Relaxed structures from a DFT study of an interstitial O2 molecule in amorphous In-Ga-Zn oxide (In:Ga:Zn = 1:4:1)

They can include metastable forms and reference structures, such as a clean host or a free molecule. Learned potentials proposed many of the starting structures, and made any amorphous part.

A periodic cell (Ga48In12O104Zn12, net moment 2 μB), relaxed in r2SCAN:
176
Lattice="12.9088 0 0 0 12.9088 0 0 0 12.9088" pbc="T T T"
In 2.912 10.112 0.015
O 8.164 1.406 0.235
In 1.298 0.087 0.262
O 10.755 9.336 0.349
O 4.915 10.831 0.503
Ga 7.368 4.055 0.577
O 6.837 5.875 0.625
O 12.543 1.238 0.7
Ga 6.283 9.663 0.919
O 0.217 3.651 0.962
Zn 10.977 0.106 1.081
Ga 0.853 5.376 1.123
O 7.906 10.609 1.05
Ga 4.567 12.547 1.087
O 12.808 11.47 1.161
O 10.236 2.081 1.264
Ga 8.912 6.567 1.296
O 3.911 2.982 1.529
O 4.249 6.635 1.453
In 11.921 7.979 1.505
O 2.778 12.274 1.455
O 8.952 4.735 1.637
Ga 11.871 2.662 2.001
O 7.039 2.877 1.987
O 2.388 9.591 1.957
Ga 8.598 1.751 2.132
O 0.65 6.889 2.126
Ga 6.015 6.911 2.139
O 7.724 7.716 2.142
O 10.304 7.106 2.415
O 5.425 8.8 2.382
Ga 0.831 10.535 2.504
O 4.836 0.436 2.722
O 9.359 12.805 2.681
Ga 2.593 3.121 2.805
O 1.764 4.733 2.847
Ga 8.439 11.104 2.822
In 5.409 2.482 3.116
O 11.452 4.093 3.135
Zn 3.571 5.71 3.074
Ga 3.668 8.958 3.086
O 12.735 9.14 3.136
Ga 9.622 4.334 3.33
O 1.861 1.562 3.374
O 11.918 1.303 3.462
O 6.76 11.152 3.538
Zn 2.927 12.801 3.485
O 5.542 5.977 3.641
O 9.061 2.57 3.777
O 2.892 7.422 3.827
Ga 0.882 7.72 3.855
O 9.362 9.993 3.908
O 1.405 11.586 3.873
In 9.031 7.871 3.957
Ga 10.616 0.16 4.148
O 3.953 3.681 4.08
Zn 0.099 4.707 4.159
Zn 6.181 9.461 4.33
Zn 5.755 12.569 4.287
O 8.902 5.65 4.437
O 4.24 10.03 4.469
Ga 0.467 1.543 4.588
O 11.52 11.54 4.563
O 6.355 1.474 4.747
O 12.769 6.464 4.805
O 7.183 7.97 5.026
O 0.499 3.199 5.343
Ga 6.032 6.529 5.346
O 4.019 12.699 5.326
Ga 0.389 11.396 5.42
O 10.449 8.28 5.507
O 1.435 8.514 5.502
Ga 10.632 10.138 5.526
In 8.162 1.846 5.643
O 9.754 0.511 5.718
Ga 2.943 7.45 5.845
Ga 3.908 4.29 5.882
Ga 3.582 10.968 5.939
O 0.474 0.324 5.976
Ga 11.661 7.078 6.102
O 4.754 7.643 6.093
O 5.606 4.9 6.242
Ga 8.899 5.338 6.24
O 2.624 5.614 6.176
O 7.178 10.754 6.221
O 6.962 11.947 6.229
O 8.239 3.654 6.534
O 12.373 10.177 6.512
Zn 4.393 1.242 6.619
O 1.892 10.96 6.607
O 3.121 2.845 6.699
O 10.609 5.677 6.715
Ga 1.358 3.332 6.978
O 9.613 10.803 6.984
Ga 1.012 9.351 7.253
O 4.679 10.367 7.286
O 7.618 6.04 7.41
O 5.813 2.382 7.536
Ga 9.953 12.573 7.469
Ga 6.705 4.073 7.648
O 2.439 8.04 7.716
Zn 5.284 8.546 7.688
Ga 0.417 0.332 7.826
O 0.353 4.622 7.814
O 12.476 7.551 7.75
O 8.608 0.956 8.015
Zn 11.334 4.693 8.14
In 1.466 6.267 8.161
O 11.591 0 8.301
O 0.895 2.076 8.286
O 4.441 0.252 8.432
O 10.993 2.888 8.614
O 9.482 8.051 8.767
O 6.955 8.674 8.84
In 8.62 10.032 8.799
Ga 4.99 11.444 8.759
Ga 7.907 7.054 8.905
O 6.849 11.427 8.917
Ga 9.291 2.361 9.042
O 8.137 3.734 9.129
Ga 11.187 7.466 9.1
Ga 5.197 1.815 9.183
O 1.226 9.737 9.201
O 1.542 12.662 9.168
O 5.751 4.463 9.287
O 2.88 5.157 9.282
O 4.689 7.563 9.343
O 9.44 11.862 9.426
Ga 12.552 2.669 9.547
Ga 4.532 5.751 9.688
O 10.969 5.752 9.731
Ga 7.804 12.825 9.658
In 2.904 8.625 9.805
O 4.341 10.285 10.076
Zn 2.251 1.267 10.158
O 6.703 1.388 10.201
Ga 1.084 11.236 10.199
O 3.844 2.334 10.304
O 1.254 7.051 10.28
O 7.435 6.19 10.505
Zn 5.852 9.168 10.475
In 11.033 12.781 10.474
Ga 7.155 4.188 10.612
O 9.501 1.411 10.658
O 11.481 8.307 10.719
O 12.56 1.288 10.794
O 0.452 3.785 10.752
Zn 1.743 5.127 10.845
O 12.314 11.213 10.952
O 8.783 9.716 11.132
O 7.454 12.227 11.507
O 4.79 5.97 11.555
Ga 0.149 7.705 11.571
In 10.699 5.282 11.732
Ga 9.957 8.511 11.795
O 2.045 11.57 11.753
O 3.202 8.336 11.938
Ga 6.762 0.982 12.041
O 11.15 3.319 11.997
O 8.597 4.026 11.968
Ga 6.451 6.747 11.958
O 6.135 3.411 12.094
O 1.978 1.82 12.155
Ga 0.074 2.629 12.233
Ga 9.577 2.395 12.28
O 6.303 8.551 12.287
Ga 8.681 11.164 12.316
In 4.045 2.662 12.378
O 9.443 6.863 12.436
O 10.351 11.965 12.52
Ga 12.074 10.497 12.627
O 5.071 0.81 12.702
O 2.192 5.431 12.717
O 12.341 6.356 12.71
Ga 3.525 6.695 12.719
O 0.495 9.106 12.708

A periodic cell (Ga48In12O104Zn12, net moment 2 μB), relaxed in HSE06:
176
Lattice="12.9088 0 0 0 12.9088 0 0 0 12.9088" pbc="T T T"
In 1.299 0.085 0.249
O 8.167 1.416 0.232
O 10.773 9.326 0.349
O 4.91 10.84 0.503
Ga 7.365 4.06 0.566
O 6.832 5.879 0.624
O 12.56 1.237 0.709
Ga 6.278 9.669 0.907
O 0.217 3.651 0.961
Zn 10.99 0.107 1.069
Ga 0.849 5.373 1.118
O 7.903 10.605 1.061
O 12.823 11.466 1.145
Ga 4.557 12.552 1.09
O 10.246 2.068 1.252
Ga 8.91 6.571 1.301
O 4.249 6.66 1.43
O 2.772 12.296 1.445
O 3.916 2.974 1.52
In 11.916 7.972 1.514
O 8.952 4.746 1.633
O 2.406 9.615 1.934
Ga 11.872 2.659 1.999
O 7.048 2.884 1.976
Ga 8.607 1.758 2.119
O 0.612 6.859 2.146
Ga 6.009 6.914 2.132
O 7.718 7.702 2.153
O 10.293 7.123 2.418
O 5.422 8.807 2.367
Ga 0.845 10.538 2.486
O 4.82 0.442 2.719
O 9.352 12.809 2.697
Ga 2.617 3.117 2.813
O 1.787 4.726 2.837
Ga 8.439 11.104 2.834
Zn 3.548 5.742 3.042
In 5.423 2.472 3.095
O 11.461 4.094 3.123
Ga 3.664 8.968 3.074
O 12.758 9.139 3.113
Ga 9.639 4.357 3.316
O 1.856 1.578 3.391
O 11.912 1.305 3.47
Zn 2.913 12.816 3.484
O 5.508 5.987 3.627
O 6.773 11.156 3.564
O 9.084 2.593 3.747
O 2.873 7.444 3.811
Ga 0.87 7.72 3.861
O 9.362 9.988 3.911
O 1.395 11.587 3.863
In 9.027 7.874 3.965
O 3.978 3.638 4.082
Ga 10.613 0.159 4.154
Zn 0.102 4.715 4.154
Zn 6.176 9.451 4.303
Zn 5.752 12.581 4.277
O 8.918 5.646 4.445
O 4.236 10.029 4.459
Ga 0.457 1.551 4.594
O 11.509 11.544 4.582
O 6.415 1.469 4.684
O 12.758 6.468 4.812
O 7.171 7.952 5.008
O 0.483 3.203 5.347
Ga 6.009 6.526 5.327
O 4.028 12.702 5.335
Ga 0.39 11.399 5.414
O 10.449 8.279 5.507
O 1.433 8.499 5.507
Ga 10.633 10.135 5.542
In 8.192 1.883 5.572
O 9.753 0.535 5.723
Ga 2.937 7.441 5.838
Ga 3.91 4.28 5.869
Ga 3.592 10.97 5.93
O 0.47 0.324 5.978
Ga 11.647 7.068 6.11
O 4.744 7.642 6.086
O 5.606 4.9 6.23
Ga 8.894 5.325 6.245
O 2.637 5.61 6.157
O 7.18 10.758 6.249
O 7.027 11.937 6.275
O 8.224 3.643 6.534
O 12.385 10.175 6.505
O 1.901 10.954 6.582
Zn 4.335 1.235 6.661
O 3.097 2.853 6.692
O 10.601 5.666 6.72
Ga 1.341 3.343 6.978
O 9.625 10.807 7
Ga 1.027 9.36 7.24
O 4.683 10.374 7.281
O 7.631 6.025 7.423
Ga 9.95 12.577 7.471
O 5.774 2.389 7.553
Ga 6.69 4.063 7.649
O 2.43 8.034 7.715
Zn 5.28 8.549 7.68
Ga 0.397 0.347 7.826
O 0.359 4.646 7.805
O 12.458 7.54 7.755
O 8.617 0.925 8.058
Zn 11.345 4.701 8.152
In 1.464 6.278 8.168
O 11.578 0.01 8.309
O 0.86 2.089 8.279
O 4.442 0.239 8.454
O 10.977 2.904 8.643
O 9.48 8.048 8.78
O 6.961 8.668 8.835
In 8.63 10.02 8.814
Ga 4.998 11.433 8.76
Ga 7.906 7.049 8.906
O 6.853 11.406 8.938
Ga 9.283 2.347 9.059
O 8.109 3.699 9.135
Ga 11.184 7.466 9.108
Ga 5.211 1.79 9.201
O 1.249 9.755 9.185
O 1.521 12.681 9.168
O 5.757 4.502 9.279
O 2.873 5.18 9.289
O 4.676 7.575 9.332
O 9.448 11.831 9.454
Ga 12.53 2.648 9.565
Ga 4.526 5.766 9.685
O 10.972 5.757 9.746
Ga 7.818 12.801 9.663
In 2.901 8.631 9.797
O 4.339 10.281 10.067
Zn 2.255 1.272 10.17
O 6.707 1.352 10.217
Ga 1.083 11.243 10.19
O 3.863 2.32 10.32
O 1.244 7.06 10.276
O 7.438 6.198 10.514
Zn 5.85 9.164 10.464
In 11.029 12.763 10.48
Ga 7.148 4.203 10.61
O 9.516 1.405 10.673
O 11.482 8.304 10.723
O 12.538 1.278 10.812
O 0.461 3.757 10.75
Zn 1.722 5.129 10.842
O 12.321 11.208 10.952
O 8.789 9.695 11.153
O 4.783 6.001 11.544
O 7.477 12.203 11.518
Ga 0.146 7.699 11.575
In 10.703 5.286 11.736
Ga 9.97 8.5 11.804
O 2.038 11.564 11.75
O 3.191 8.353 11.923
Ga 6.784 0.938 12.046
O 11.152 3.334 12.009
O 8.594 4.024 11.966
Ga 6.446 6.749 11.962
O 6.123 3.45 12.087
O 1.985 1.808 12.154
Ga 0.075 2.626 12.24
Ga 9.58 2.404 12.274
O 6.296 8.554 12.284
Ga 8.698 11.141 12.329
In 4.07 2.64 12.381
O 9.457 6.856 12.448
O 10.359 11.95 12.527
Ga 12.092 10.483 12.623
O 5.099 0.808 12.718
O 2.175 5.469 12.71
O 12.336 6.356 12.709
Ga 3.518 6.715 12.703
O 0.494 9.092 12.71
In 2.925 10.121 12.906

A periodic cell (Ga48In12O104Zn12, charge -1, net moment 1 μB), relaxed in r2SCAN:
176
Lattice="12.9088 0 0 0 12.9088 0 0 0 12.9088" pbc="T T T"
O 8.179 1.355 0.222
In 1.327 0.068 0.289
O 10.664 9.375 0.32
Ga 7.336 4.097 0.574
O 6.831 5.936 0.571
O 5.056 10.895 0.579
O 12.553 1.222 0.703
O 0.178 3.645 0.93
Ga 6.364 9.641 1.047
Zn 10.977 0.118 1.051
Ga 0.815 5.365 1.097
O 7.961 10.623 1.107
O 12.83 11.456 1.137
O 10.234 2.097 1.245
Ga 4.641 12.587 1.191
Ga 8.869 6.597 1.257
O 4.24 6.58 1.419
In 11.905 7.998 1.462
O 2.84 12.316 1.474
O 3.934 2.936 1.553
O 8.897 4.77 1.647
O 7.026 2.858 1.95
O 2.468 9.621 1.9
Ga 11.864 2.676 1.998
Ga 8.6 1.764 2.12
O 0.588 6.846 2.135
Ga 5.982 6.926 2.12
O 7.694 7.768 2.111
O 10.279 7.123 2.371
O 5.391 8.773 2.402
Ga 0.896 10.521 2.451
O 9.382 12.826 2.685
O 4.896 0.417 2.839
Ga 2.623 3.113 2.825
O 1.768 4.712 2.828
Ga 8.454 11.124 2.864
O 11.44 4.12 3.12
Zn 3.549 5.728 3.056
Ga 3.686 9.015 3.131
O 12.767 9.147 3.091
In 5.446 2.462 3.166
Ga 9.608 4.35 3.321
O 1.891 1.554 3.396
O 11.947 1.348 3.451
O 6.76 11.118 3.505
Zn 2.979 12.801 3.541
O 5.537 5.962 3.618
O 9.046 2.589 3.764
O 2.888 7.446 3.8
Ga 0.887 7.729 3.836
O 1.457 11.556 3.85
In 9.023 7.864 3.933
O 9.427 9.976 3.856
Ga 10.655 0.193 4.126
O 3.972 3.668 4.097
Zn 0.1 4.725 4.14
O 8.906 5.653 4.443
O 4.247 10.072 4.531
O 11.57 11.564 4.475
Zn 5.851 12.52 4.473
Ga 0.488 1.571 4.592
Zn 6.23 9.551 4.59
O 6.382 1.494 4.808
O 12.804 6.474 4.824
O 7.219 7.924 5.043
O 0.515 3.226 5.341
Ga 6.016 6.532 5.317
Ga 10.693 10.13 5.397
Ga 0.409 11.401 5.376
O 3.996 12.722 5.394
O 10.465 8.272 5.47
O 1.459 8.568 5.463
O 9.865 0.613 5.711
In 8.192 1.843 5.673
Ga 2.938 7.472 5.842
Ga 3.907 4.303 5.887
O 0.468 0.329 5.955
O 4.76 7.692 6.043
Ga 3.561 10.997 5.998
Ga 11.664 7.075 6.1
O 5.608 4.915 6.246
O 2.639 5.634 6.164
Ga 8.895 5.352 6.252
O 7.009 10.531 6.325
O 6.859 11.845 6.258
O 12.381 10.17 6.449
Zn 4.407 1.263 6.649
O 8.247 3.661 6.554
O 1.852 11.013 6.636
O 3.118 2.866 6.721
O 10.614 5.674 6.71
O 9.669 10.888 6.78
Ga 1.354 3.356 6.993
Ga 1.018 9.363 7.241
O 4.488 10.322 7.438
Ga 9.992 12.603 7.413
O 7.627 6.018 7.456
O 5.814 2.389 7.567
Ga 6.708 4.089 7.664
O 2.404 8.046 7.689
Zn 5.266 8.528 7.704
Ga 0.46 0.3 7.809
O 0.337 4.653 7.794
O 12.45 7.579 7.752
O 8.611 0.94 7.985
Zn 11.33 4.695 8.155
In 1.457 6.288 8.193
O 0.87 2.066 8.266
In 8.452 10.059 8.264
O 11.62 12.884 8.285
O 4.435 0.256 8.475
O 10.962 2.884 8.617
O 9.436 8.12 8.667
O 6.915 8.688 8.821
Ga 4.908 11.438 8.835
Ga 7.882 7.094 8.916
Ga 9.261 2.339 9.037
Ga 11.116 7.502 9.06
O 6.775 11.331 9.08
Ga 5.225 1.808 9.215
O 8.11 3.708 9.163
O 4.601 7.446 9.192
O 1.317 9.74 9.219
O 1.554 12.665 9.197
O 5.739 4.453 9.3
O 2.819 5.07 9.278
O 9.41 11.75 9.302
Ga 12.513 2.599 9.542
Ga 4.468 5.698 9.664
O 10.887 5.783 9.704
Ga 7.839 12.749 9.677
In 3.031 8.659 9.816
Zn 2.265 1.275 10.174
O 6.714 1.304 10.22
O 4.46 10.287 10.247
Ga 1.115 11.221 10.226
O 3.869 2.322 10.336
O 1.229 7.021 10.28
In 11.011 12.691 10.412
O 7.415 6.231 10.515
O 9.472 1.331 10.625
Ga 7.137 4.241 10.629
Zn 6.385 9.732 10.604
O 0.439 3.719 10.729
O 11.423 8.31 10.695
O 12.514 1.228 10.791
Zn 1.69 5.1 10.848
O 12.328 11.166 10.939
O 8.615 9.675 11.205
O 4.744 6.025 11.519
Ga 0.098 7.675 11.539
O 7.462 12.138 11.533
In 10.666 5.259 11.705
Ga 9.893 8.518 11.762
O 2.059 11.529 11.791
O 11.121 3.28 11.93
Ga 6.375 6.857 11.914
O 8.587 4.012 11.973
O 3.097 8.341 11.956
Ga 6.776 0.891 12.052
O 6.108 3.471 12.096
O 1.973 1.798 12.154
Ga 9.553 2.363 12.244
Ga 0.048 2.586 12.219
O 6.264 8.64 12.333
In 4.062 2.656 12.404
O 9.443 6.854 12.413
Ga 8.72 11.117 12.381
O 10.364 11.973 12.485
Ga 12.055 10.476 12.624
O 5.102 0.812 12.749
O 2.171 5.407 12.711
O 12.317 6.3 12.673
Ga 3.477 6.701 12.708
O 0.352 9.005 12.772
In 3.16 10.166 12.888

A periodic cell (Ga48In12O104Zn12, charge -1, net moment 1 μB), relaxed in HSE06:
176
Lattice="12.9088 0 0 0 12.9088 0 0 0 12.9088" pbc="T T T"
O 8.188 1.367 0.221
In 1.331 0.064 0.276
O 10.677 9.369 0.325
Ga 7.341 4.098 0.566
O 6.821 5.93 0.577
O 5.044 10.897 0.575
O 12.572 1.219 0.709
O 0.189 3.64 0.932
Zn 10.989 0.122 1.031
Ga 6.356 9.649 1.039
Ga 0.804 5.365 1.089
O 7.958 10.618 1.113
O 12.851 11.448 1.118
O 10.25 2.082 1.236
Ga 4.635 12.584 1.196
Ga 8.873 6.598 1.268
O 4.237 6.631 1.391
O 3.944 2.928 1.544
In 11.903 7.996 1.474
O 2.836 12.335 1.464
O 8.906 4.775 1.64
O 7.044 2.865 1.946
O 2.486 9.646 1.887
Ga 11.871 2.671 1.998
Ga 8.615 1.77 2.111
Ga 5.977 6.93 2.116
O 7.692 7.744 2.125
O 0.551 6.814 2.158
O 10.273 7.14 2.378
O 5.4 8.783 2.401
Ga 0.91 10.526 2.439
O 9.374 12.831 2.701
O 4.883 0.41 2.842
Ga 2.655 3.109 2.838
O 1.801 4.708 2.822
Ga 8.454 11.125 2.871
Zn 3.515 5.779 3.009
In 5.464 2.439 3.143
O 11.458 4.122 3.107
Ga 3.691 9.028 3.123
O 12.79 9.147 3.071
Ga 9.633 4.373 3.306
O 1.885 1.569 3.409
O 11.944 1.35 3.459
O 6.765 11.124 3.509
Zn 2.969 12.817 3.543
O 5.487 5.969 3.6
O 9.083 2.611 3.737
O 2.866 7.477 3.785
Ga 0.876 7.732 3.844
O 1.449 11.56 3.843
In 9.02 7.865 3.941
O 9.419 9.974 3.865
Ga 10.655 0.192 4.13
O 4.003 3.591 4.112
Zn 0.111 4.739 4.135
O 8.925 5.649 4.449
O 4.249 10.076 4.525
O 11.56 11.566 4.49
Zn 5.86 12.527 4.481
Ga 0.483 1.58 4.598
Zn 6.237 9.548 4.577
O 6.462 1.478 4.732
O 12.791 6.482 4.832
O 7.203 7.898 5.02
O 0.503 3.233 5.343
Ga 5.984 6.526 5.295
Ga 10.689 10.13 5.409
Ga 0.409 11.404 5.372
O 4.006 12.727 5.406
O 10.463 8.274 5.469
O 1.454 8.553 5.47
In 8.233 1.885 5.602
O 9.86 0.622 5.714
Ga 2.927 7.457 5.842
Ga 3.91 4.288 5.87
O 0.466 0.33 5.958
O 4.745 7.686 6.036
Ga 3.571 10.998 5.99
O 2.648 5.622 6.13
Ga 11.651 7.071 6.11
O 5.608 4.912 6.232
Ga 8.887 5.344 6.255
O 7.026 10.519 6.32
O 6.872 11.809 6.263
O 12.39 10.171 6.445
O 8.234 3.653 6.554
O 1.862 11.005 6.61
Zn 4.332 1.258 6.698
O 3.092 2.878 6.726
O 10.601 5.671 6.719
O 9.675 10.887 6.8
Ga 1.335 3.376 6.994
Ga 1.031 9.371 7.226
O 4.49 10.326 7.432
Ga 9.982 12.605 7.415
O 7.636 6.003 7.468
O 5.775 2.394 7.579
Ga 6.693 4.079 7.663
O 2.388 8.036 7.688
Zn 5.264 8.528 7.693
Ga 0.433 0.323 7.81
O 0.339 4.682 7.79
O 12.426 7.573 7.76
O 8.62 0.91 8.029
Zn 11.334 4.705 8.166
In 1.441 6.306 8.219
O 0.83 2.085 8.255
In 8.463 10.051 8.276
O 11.602 12.894 8.29
O 4.433 0.243 8.499
O 10.946 2.902 8.648
O 9.429 8.118 8.676
O 6.921 8.684 8.815
Ga 4.93 11.429 8.826
Ga 7.878 7.089 8.917
Ga 9.254 2.328 9.054
Ga 11.107 7.504 9.071
O 6.79 11.323 9.079
Ga 5.239 1.786 9.228
O 8.08 3.675 9.166
O 4.582 7.461 9.18
O 1.345 9.761 9.203
O 1.528 12.688 9.194
O 5.741 4.489 9.292
O 2.812 5.096 9.288
O 9.419 11.72 9.327
Ga 12.492 2.583 9.56
Ga 4.462 5.717 9.659
O 10.886 5.789 9.72
Ga 7.856 12.734 9.674
In 3.039 8.683 9.805
Zn 2.272 1.278 10.188
O 6.72 1.275 10.23
O 4.473 10.288 10.233
Ga 1.114 11.232 10.215
O 1.202 7.021 10.284
O 3.892 2.306 10.355
In 11.007 12.674 10.416
O 7.416 6.237 10.523
O 9.488 1.328 10.64
Ga 7.129 4.252 10.625
Zn 6.384 9.713 10.6
O 0.455 3.688 10.73
O 11.415 8.307 10.704
O 12.49 1.219 10.807
Zn 1.672 5.1 10.851
O 12.335 11.16 10.94
O 8.617 9.656 11.23
O 4.738 6.056 11.508
Ga 0.08 7.66 11.548
O 7.486 12.125 11.537
In 10.657 5.261 11.71
Ga 9.897 8.508 11.78
O 2.059 11.526 11.783
O 11.126 3.296 11.943
Ga 6.374 6.851 11.925
O 3.089 8.368 11.933
O 8.588 4.011 11.969
Ga 6.801 0.863 12.055
O 6.105 3.496 12.091
O 1.983 1.784 12.155
Ga 9.56 2.372 12.239
Ga 0.051 2.581 12.227
O 6.264 8.634 12.339
In 4.092 2.63 12.409
O 9.447 6.849 12.427
Ga 8.732 11.099 12.39
O 10.371 11.957 12.488
Ga 12.069 10.46 12.621
O 2.152 5.453 12.707
O 12.302 6.291 12.677
Ga 3.467 6.729 12.685
O 5.138 0.808 12.771
O 0.342 8.981 12.782
In 3.16 10.174 12.877

A periodic cell (Ga48In12O104Zn12, charge -2), relaxed in r2SCAN:
176
Lattice="12.9088 0 0 0 12.9088 0 0 0 12.9088" pbc="T T T"
O 8.201 1.334 0.209
In 1.371 0.045 0.278
O 10.629 9.394 0.321
Ga 7.336 4.074 0.577
O 6.79 5.905 0.584
O 5.156 10.895 0.634
O 12.59 1.213 0.688
O 0.205 3.633 0.885
Zn 11.039 0.096 1.04
Ga 0.763 5.374 1.026
Ga 6.438 9.588 1.127
O 12.842 11.45 1.076
O 10.263 2.09 1.218
Ga 8.819 6.603 1.247
O 7.981 10.658 1.161
Ga 4.676 12.568 1.245
O 4.19 6.751 1.298
In 11.874 7.985 1.454
O 2.875 12.411 1.504
O 4.005 2.934 1.562
O 8.89 4.779 1.64
O 2.574 9.688 1.713
Ga 11.898 2.671 1.968
O 7.064 2.826 1.954
O 7.638 7.815 2.046
Ga 8.646 1.755 2.121
O 0.534 6.789 2.144
Ga 5.916 6.953 2.083
Ga 0.987 10.5 2.321
O 10.232 7.131 2.355
O 5.405 8.808 2.505
O 9.419 12.839 2.693
O 1.84 4.709 2.807
O 4.956 0.344 2.906
Ga 2.711 3.111 2.854
Zn 3.424 5.893 2.899
Ga 8.491 11.144 2.914
O 12.82 9.162 3.003
O 11.484 4.139 3.064
Ga 3.659 9.142 3.1
In 5.513 2.368 3.198
Ga 9.657 4.371 3.299
O 11.978 1.362 3.424
O 1.896 1.564 3.355
O 5.392 5.95 3.535
O 6.85 11.12 3.642
Zn 2.987 12.802 3.584
O 9.113 2.612 3.748
O 2.827 7.565 3.736
Ga 0.85 7.744 3.821
O 9.499 9.944 3.803
O 1.47 11.524 3.76
In 9.023 7.862 3.934
Ga 10.711 0.201 4.118
Zn 0.152 4.744 4.097
O 4.027 3.452 4.181
O 8.935 5.652 4.431
O 11.597 11.557 4.433
Ga 0.521 1.586 4.567
Zn 6.206 9.514 4.592
O 4.199 10.129 4.556
Zn 5.858 12.463 4.623
O 6.535 1.395 4.781
O 12.744 6.477 4.778
O 7.205 7.825 4.979
Ga 5.927 6.512 5.234
O 0.531 3.244 5.311
Ga 0.468 11.382 5.307
Ga 10.714 10.14 5.369
O 3.879 12.823 5.445
O 10.464 8.282 5.473
O 1.375 8.539 5.468
O 9.966 0.655 5.716
In 8.287 1.873 5.66
Ga 2.902 7.482 5.816
O 0.486 0.314 5.901
Ga 3.89 4.3 5.853
O 2.623 5.635 6.027
O 4.727 7.718 5.971
Ga 11.649 7.062 6.099
Ga 3.729 11.044 6.141
O 5.596 4.922 6.209
Ga 8.864 5.385 6.25
O 12.382 10.227 6.444
O 5.839 11.442 6.421
O 8.222 3.687 6.542
O 6.583 10.15 6.491
O 1.9 11.005 6.569
Zn 4.308 1.309 6.7
O 10.591 5.666 6.709
O 9.566 10.938 6.653
O 3.095 2.933 6.8
Ga 1.323 3.386 6.986
Ga 1.03 9.401 7.21
Ga 10.011 12.591 7.394
O 7.617 6.02 7.49
O 5.783 2.397 7.563
O 2.36 8.018 7.65
Zn 5.429 8.626 7.557
Ga 6.684 4.102 7.651
Ga 0.478 0.269 7.754
O 0.301 4.679 7.768
O 12.395 7.584 7.75
O 4.123 10.172 7.844
O 8.62 0.937 7.941
In 8.314 10.083 8.081
O 0.825 2.048 8.201
Zn 11.304 4.705 8.178
In 1.377 6.33 8.231
O 11.639 12.853 8.258
O 4.385 0.271 8.548
O 10.946 2.881 8.611
O 9.405 8.155 8.595
Ga 7.88 7.113 8.941
O 6.928 8.714 8.931
Ga 4.954 11.474 8.884
Ga 9.247 2.332 9.016
O 4.664 7.461 9.03
Ga 11.058 7.513 9.049
O 6.801 11.38 9.048
Ga 5.238 1.821 9.225
O 8.082 3.682 9.161
O 2.808 5.124 9.248
O 1.329 9.729 9.193
O 9.418 11.72 9.239
O 1.542 12.661 9.181
O 5.724 4.473 9.285
Ga 12.498 2.532 9.515
Ga 4.463 5.756 9.594
In 3.234 8.867 9.551
O 10.764 5.793 9.694
Ga 7.887 12.754 9.688
Zn 2.321 1.237 10.157
O 6.72 1.288 10.224
Ga 1.115 11.204 10.21
O 0.977 6.848 10.254
O 3.885 2.339 10.351
In 11.008 12.638 10.378
O 7.413 6.224 10.535
O 4.583 10.412 10.47
O 9.454 1.292 10.59
Ga 7.117 4.247 10.621
O 0.476 3.63 10.683
O 11.348 8.311 10.695
Zn 6.515 9.781 10.687
O 12.483 1.18 10.781
Zn 1.673 5.057 10.815
O 12.327 11.116 10.912
O 8.556 9.687 11.287
O 4.727 6.061 11.458
Ga 0.018 7.632 11.527
O 7.481 12.121 11.53
In 10.592 5.237 11.694
O 3.023 8.367 11.71
Ga 9.848 8.521 11.781
O 2.081 11.517 11.763
O 11.124 3.26 11.88
Ga 6.353 6.845 11.925
O 8.593 3.994 11.969
Ga 6.784 0.868 12.055
O 1.992 1.766 12.127
O 6.113 3.469 12.093
Ga 9.565 2.333 12.22
Ga 0.058 2.548 12.188
In 4.073 2.625 12.422
O 9.391 6.857 12.411
O 6.218 8.614 12.402
Ga 8.734 11.139 12.441
O 10.376 11.986 12.468
Ga 3.421 6.788 12.571
In 3.421 10.17 12.619
Ga 12.056 10.44 12.6
O 2.138 5.469 12.669
O 12.231 6.268 12.695
O 5.125 0.788 12.777
O 0.288 8.933 12.777
